Relaxed structures: Sr2TiRuO6

In Sr2TiRuO6, a fraction x of the Ru atoms was replaced by Mo. Every composition used one cell of 20 atoms with 2 of these sites, and the atoms and the lattice relaxed.

Sr2TiRuO6 (P4/mmm), relaxed in r2SCAN:
{"group": "P4/mmm", "cell": {"a": 5.567, "c": 3.857}, "sites": [["O", "1b", 0, 0, 0.5], ["O", "1d", 0.5, 0.5, 0.5], ["O", "4j", 0.2526, 0.2526, 0], ["Ru", "1a", 0, 0, 0], ["Sr", "2e", 0, 0.5, 0.5], ["Ti", "1c", 0.5, 0.5, 0]]}

Sr2TiRuO6 (P4/mmm), relaxed in PBEsol:
{"group": "P4/mmm", "cell": {"a": 5.531, "c": 3.848}, "sites": [["O", "1b", 0, 0, 0.5], ["O", "1d", 0.5, 0.5, 0.5], ["O", "4j", 0.2521, 0.2521, 0], ["Ru", "1a", 0, 0, 0], ["Sr", "2e", 0, 0.5, 0.5], ["Ti", "1c", 0.5, 0.5, 0]]}

Sr2TiRuO6 (P4/mmm), relaxed in HSE12s (doubtful: a missing or small moment may come from starting with too little spin, or none):
{"group": "P4/mmm", "cell": {"a": 5.573, "c": 3.76}, "sites": [["O", "1b", 0, 0, 0.5], ["O", "1d", 0.5, 0.5, 0.5], ["O", "4j", 0.2533, 0.2533, 0], ["Ru", "1a", 0, 0, 0], ["Sr", "2e", 0, 0.5, 0.5], ["Ti", "1c", 0.5, 0.5, 0]]}

Sr2TiRuO6 (P4/mmm), relaxed in HSE06 (doubtful: a missing or small moment may come from starting with too little spin, or none):
{"group": "P4/mmm", "cell": {"a": 5.595, "c": 3.782}, "sites": [["O", "1b", 0, 0, 0.5], ["O", "1d", 0.5, 0.5, 0.5], ["O", "4j", 0.2532, 0.2532, 0], ["Ru", "1a", 0, 0, 0], ["Sr", "2e", 0, 0.5, 0.5], ["Ti", "1c", 0.5, 0.5, 0]]}

Sr4Ti2MoRuO12 (I4/mmm), relaxed in PBEsol:
{"group": "I4/mmm", "cell": {"a": 7.84, "c": 7.752}, "sites": [["Mo", "2b", 0, 0, 0.5], ["O", "4d", 0, 0.5, 0.25], ["O", "4e", 0, 0, 0.2541], ["O", "8i", 0, 0.2561, 0], ["O", "8j", 0, 0.2474, 0.5], ["Ru", "2a", 0, 0, 0], ["Sr", "8f", 0.25, 0.25, 0.25], ["Ti", "4c", 0, 0.5, 0]]}

Sr4Ti2MoRuO12 (I4/mmm), relaxed in HSE12s:
{"group": "I4/mmm", "cell": {"a": 7.843, "c": 7.733}, "sites": [["Mo", "2b", 0, 0, 0.5], ["O", "4d", 0, 0.5, 0.25], ["O", "4e", 0, 0, 0.2602], ["O", "8i", 0, 0.2615, 0], ["O", "8j", 0, 0.2441, 0.5], ["Ru", "2a", 0, 0, 0], ["Sr", "8f", 0.25, 0.25, 0.25], ["Ti", "4c", 0, 0.5, 0]]}

Sr4Ti2MoRuO12 (I4/mmm), relaxed in HSE06:
{"group": "I4/mmm", "cell": {"a": 7.873, "c": 7.762}, "sites": [["Mo", "2b", 0, 0, 0.5], ["O", "4d", 0, 0.5, 0.25], ["O", "4e", 0, 0, 0.2588], ["O", "8i", 0, 0.2605, 0], ["O", "8j", 0, 0.2446, 0.5], ["Ru", "2a", 0, 0, 0], ["Sr", "8f", 0.25, 0.25, 0.25], ["Ti", "4c", 0, 0.5, 0]]}

Sr2TiMoO6 (P4/mmm), relaxed in r2SCAN:
{"group": "P4/mmm", "cell": {"a": 5.582, "c": 3.923}, "sites": [["Mo", "1a", 0, 0, 0], ["O", "1b", 0, 0, 0.5], ["O", "1d", 0.5, 0.5, 0.5], ["O", "4j", 0.251, 0.251, 0], ["Sr", "2e", 0, 0.5, 0.5], ["Ti", "1c", 0.5, 0.5, 0]]}

Sr2TiMoO6 (P4/mmm), relaxed in PBEsol:
{"group": "P4/mmm", "cell": {"a": 5.553, "c": 3.908}, "sites": [["Mo", "1a", 0, 0, 0], ["O", "1b", 0, 0, 0.5], ["O", "1d", 0.5, 0.5, 0.5], ["O", "4j", 0.2508, 0.2508, 0], ["Sr", "2e", 0, 0.5, 0.5], ["Ti", "1c", 0.5, 0.5, 0]]}

Sr2TiMoO6 (P4/mmm), relaxed in HSE12s (doubtful: a missing or small moment may come from starting with too little spin, or none):
{"group": "P4/mmm", "cell": {"a": 5.537, "c": 3.889}, "sites": [["Mo", "1a", 0, 0, 0], ["O", "1b", 0, 0, 0.5], ["O", "1d", 0.5, 0.5, 0.5], ["O", "4j", 0.2517, 0.2517, 0], ["Sr", "2e", 0, 0.5, 0.5], ["Ti", "1c", 0.5, 0.5, 0]]}

Sr2TiMoO6 (P4/mmm), relaxed in HSE06 (doubtful: a missing or small moment may come from starting with too little spin, or none):
{"group": "P4/mmm", "cell": {"a": 5.561, "c": 3.905}, "sites": [["Mo", "1a", 0, 0, 0], ["O", "1b", 0, 0, 0.5], ["O", "1d", 0.5, 0.5, 0.5], ["O", "4j", 0.2514, 0.2514, 0], ["Sr", "2e", 0, 0.5, 0.5], ["Ti", "1c", 0.5, 0.5, 0]]}
